Relaxed structures: Ba0.5Ca0.5Hf0.25Sn0.75O3/PbTiO3 on Ba0.5Pb0.5TiO3(001)

Each layer is strained to the substrate's lattice, and an alloy is one ordered cell. In a superlattice, the layers' middles were held while the interfaces relaxed.

Bulk PbTiO3, strained in its (001) plane, started from a⁻a⁻c⁻ tilts (PbTiO3), relaxed in r2SCAN:
{"group": "Imma", "cell": {"a": 5.606, "b": 7.815, "c": 5.606}, "sites": [["O", "4e", 0, 0.25, 0.0242], ["O", "8g", 0.25, 0.0129, 0.75], ["Pb", "4e", 0, 0.25, 0.502], ["Ti", "4a", 0, 0, 0]]}

A superlattice of the two layers (5 Ba, 6 Ca, 3 Hf, 72 O, 13 Pb, 8 Sn and 13 Ti atoms), relaxed in r2SCAN:
120
Lattice="5.606 0 0 0 5.606 0 -0.0153 0.0394 48.2888" pbc="T T T"
O 1.622 4.34 0
O 4.057 1.349 0.127
Ti 2.782 2.742 0.139
Hf 5.603 5.549 0.091
O 4.361 3.984 0.401
O 0.15 0.267 2.141
Ca 0.044 2.667 2.073
O 2.485 2.708 2.096
Ba 2.844 5.537 2.094
O 4.496 3.911 3.818
O 3.984 1.184 4.133
Sn 2.807 2.81 4.178
O 1.625 4.425 4.219
Sn 5.6 5.598 4.188
O 1.126 1.68 4.528
Ba 2.74 0.093 6.241
Ca 5.542 2.906 6.215
O 3.174 2.951 6.242
O 5.439 5.307 6.249
O 1.128 1.701 7.958
Hf 5.6 0.014 8.323
O 3.967 1.199 8.347
Sn 2.797 2.817 8.323
O 1.627 4.436 8.3
O 4.467 3.933 8.689
O 0.155 0.326 10.409
Ca 0.055 2.724 10.425
O 2.425 2.68 10.416
Ba 2.856 5.542 10.414
O 4.473 3.949 12.113
O 3.983 1.21 12.449
Sn 5.598 0.021 12.485
Sn 2.795 2.824 12.485
O 1.606 4.439 12.521
O 1.117 1.7 12.857
Ca 5.534 2.925 14.546
Ba 2.734 0.107 14.557
O 3.165 2.969 14.555
O 5.434 5.323 14.561
O 1.121 1.721 16.287
Hf 5.594 0.031 16.648
Sn 2.793 2.835 16.648
O 1.622 4.455 16.637
O 3.962 1.216 16.673
O 4.461 3.952 17.007
O 0.132 0.347 18.741
Ca 0.056 2.741 18.735
O 2.423 2.699 18.747
Ba 2.86 5.558 18.756
O 4.488 3.937 20.423
Sn 5.592 0.038 20.817
Sn 2.776 2.827 20.819
O 3.918 1.171 20.879
O 1.667 4.525 20.896
O 1.056 1.765 21.158
O 3.089 3.07 22.863
O 5.443 5.366 22.859
Pb 2.728 5.587 22.887
Ca 5.477 2.854 22.971
O 1.367 1.567 24.551
O 4.263 1.503 24.78
Ti 2.705 2.786 24.768
O 1.451 4.304 24.776
Ti 5.494 5.571 24.783
O 4.255 4.267 24.978
O 0.149 0.184 26.762
Pb 5.446 2.645 26.755
O 2.747 2.857 26.755
Pb 2.649 5.406 26.782
O 4.213 4.307 28.633
O 4.24 1.52 28.682
Ti 2.754 2.708 28.728
Ti 5.549 5.531 28.722
O 1.412 1.499 28.845
O 1.438 4.327 28.767
O 5.504 0.095 30.691
Pb 5.535 2.667 30.694
O 2.93 2.929 30.693
Pb 2.715 5.47 30.701
O 1.384 1.443 32.557
O 1.388 4.246 32.557
Ti 5.591 0.039 32.659
Ti 2.788 2.842 32.659
O 4.187 1.439 32.76
O 4.191 4.242 32.76
O 0.122 0.04 34.612
Pb 2.798 0.038 34.612
O 2.651 2.843 34.612
Pb 5.58 2.841 34.612
O 4.187 1.439 36.465
O 4.191 4.242 36.465
Ti 5.591 0.039 36.566
Ti 2.788 2.842 36.566
O 1.384 1.443 36.667
O 1.388 4.246 36.667
Pb 2.777 0.04 38.52
O 5.454 0.039 38.52
Pb -0.005 2.843 38.52
O 2.925 2.842 38.52
O 1.376 1.52 40.376
O 1.402 4.327 40.389
Ti 2.791 2.725 40.477
Ti 5.575 5.533 40.461
O 4.199 1.504 40.551
O 4.19 4.306 40.554
O 0.102 0.162 42.427
Pb 5.585 2.606 42.425
O 2.684 2.946 42.434
Pb 2.749 5.394 42.416
O 4.217 1.535 44.324
O 4.173 4.332 44.296
Ti 2.782 2.71 44.421
Ti 5.567 5.516 44.367
O 1.381 1.528 44.485
O 1.407 4.336 44.455
O 5.479 0.111 46.315
Pb 5.536 2.639 46.347
Pb 2.731 5.419 46.287
O 2.937 2.98 46.365
O 1.259 1.66 48.268
